Relaxed structures: In0.0625Al0.1875Ga0.75As/In0.4375Al0.5Ga0.0625As on In0.375Al0.625As(001)

Each layer is strained to the substrate's lattice, and an alloy is one quasirandom cell.

Bulk In0.0625Al0.1875Ga0.75As, strained in its (001) plane (3 Al, 16 As, 12 Ga and 1 In atoms), relaxed in r2SCAN+rVV10:
32
Lattice="8.235 0 0 0 8.235 0 0 0 11.0948" pbc="T T T"
Ga 4.114 0 0.698
In 8.232 0.003 0.695
Ga 0.003 4.118 0.687
Ga 4.117 4.117 0.693
As 2.059 4.119 2.083
As 6.178 4.117 2.084
As 2.148 0 2.161
As 6.079 0 2.169
Ga 2.076 2.074 3.494
Al 6.162 2.074 3.486
Ga 2.075 6.161 3.493
Al 6.161 6.16 3.486
As 0.001 6.176 4.849
As 0 2.058 4.85
As 4.12 2.072 4.876
As 4.119 6.163 4.873
Ga 0.003 4.119 6.238
Ga 4.114 4.119 6.241
Ga 0.003 8.233 6.241
Ga 4.115 8.233 6.244
As 2.059 -0.001 7.63
As 6.177 0 7.63
As 2.072 4.117 7.607
As 6.163 4.116 7.605
Ga 2.074 2.073 8.994
Al 6.161 2.074 8.99
Ga 2.074 6.161 8.992
Ga 6.162 6.16 8.989
As 8.234 2.152 10.318
As 0 6.087 10.322
As 4.118 2.058 10.398
As 4.117 6.176 10.4

A superlattice of the two layers (19 Al, 48 As, 18 Ga and 11 In atoms), relaxed in r2SCAN:
96
Lattice="8.235 0 0 0 8.235 0 0 0 34.2311" pbc="T T T"
Ga 8.223 4.131 0.641
In 8.219 8.213 0.632
Ga 4.13 4.129 0.683
Ga 4.129 8.221 0.671
As 2.051 4.117 2.043
As 6.186 4.134 2.077
As 2.14 8.232 2.108
As 6.089 8.218 2.147
Ga 2.071 2.07 3.459
Al 6.165 2.072 3.456
Ga 2.072 6.162 3.462
Al 6.164 6.161 3.484
As 0 2.056 4.828
As 4.119 2.07 4.847
As 0.006 6.177 4.837
As 4.112 6.164 4.857
Ga 0.005 0 6.226
Ga 4.113 0 6.231
Ga 0.005 4.117 6.223
Ga 4.113 4.116 6.226
As 2.056 0.001 7.62
As 6.179 0.002 7.618
As 2.071 4.115 7.6
As 6.164 4.115 7.597
Ga 2.071 2.071 8.989
Al 6.164 2.072 8.988
Ga 2.071 6.163 8.988
Ga 6.165 6.163 8.985
As 0 2.151 10.326
As 0.002 6.09 10.335
As 4.116 2.05 10.389
As 4.116 6.184 10.395
In 0 0.006 11.815
Ga 4.114 0.003 11.806
Ga 0.005 4.117 11.798
Ga 4.118 4.114 11.766
As 2.085 4.117 13.179
As 6.157 4.111 13.171
As 2.155 0.003 13.288
As 6.075 0.01 13.285
Ga 2.106 2.088 14.621
Al 6.14 2.089 14.61
Ga 2.106 6.148 14.61
Al 6.142 6.149 14.574
As 0 2.148 15.929
As 8.221 6.087 15.895
As 4.146 6.167 16.033
As 4.128 2.068 16.067
Al 4.132 4.131 17.42
Al 8.222 4.133 17.371
Al 4.135 8.22 17.443
In 8.217 8.222 17.418
As 2.048 4.209 18.729
As 6.189 4.117 18.802
As 2.151 8.147 18.882
As 6.084 0.006 18.958
In 2.07 2.113 20.303
Al 6.164 2.113 20.271
Al 2.07 6.124 20.26
Al 6.164 6.128 20.256
As 4.12 6.059 21.64
As 8.23 6.085 21.623
As 8.118 2.153 21.748
As 4.238 2.165 21.769
Al 4.145 4.152 23.18
Ga 8.193 4.158 23.173
In 4.156 8.193 23.182
In 8.195 8.2 23.186
As 2.063 4.125 24.503
As 6.157 4.235 24.62
As 2.058 0.005 24.709
As 6.176 8.132 24.828
In 2.077 2.125 26.205
In 6.158 2.121 26.203
In 2.077 6.121 26.207
Al 6.163 6.125 26.204
As 8.126 6.05 27.656
As 4.232 6.158 27.73
As 4.12 2.064 27.849
As 8.234 2.171 27.776
Al 4.148 4.146 29.158
Al 8.197 4.15 29.193
Al 4.155 8.195 29.164
In 8.197 8.193 29.168
As 2.075 4.24 30.483
As 6.15 4.122 30.612
As 2.161 8.114 30.59
As 6.072 8.23 30.717
In 2.097 2.093 31.993
Al 6.135 2.092 32.04
Al 2.097 6.139 32.035
Al 6.138 6.142 32.05
As 8.147 2.153 33.426
As 0.003 6.075 33.353
As 4.115 6.16 33.488
As 4.201 2.068 33.556
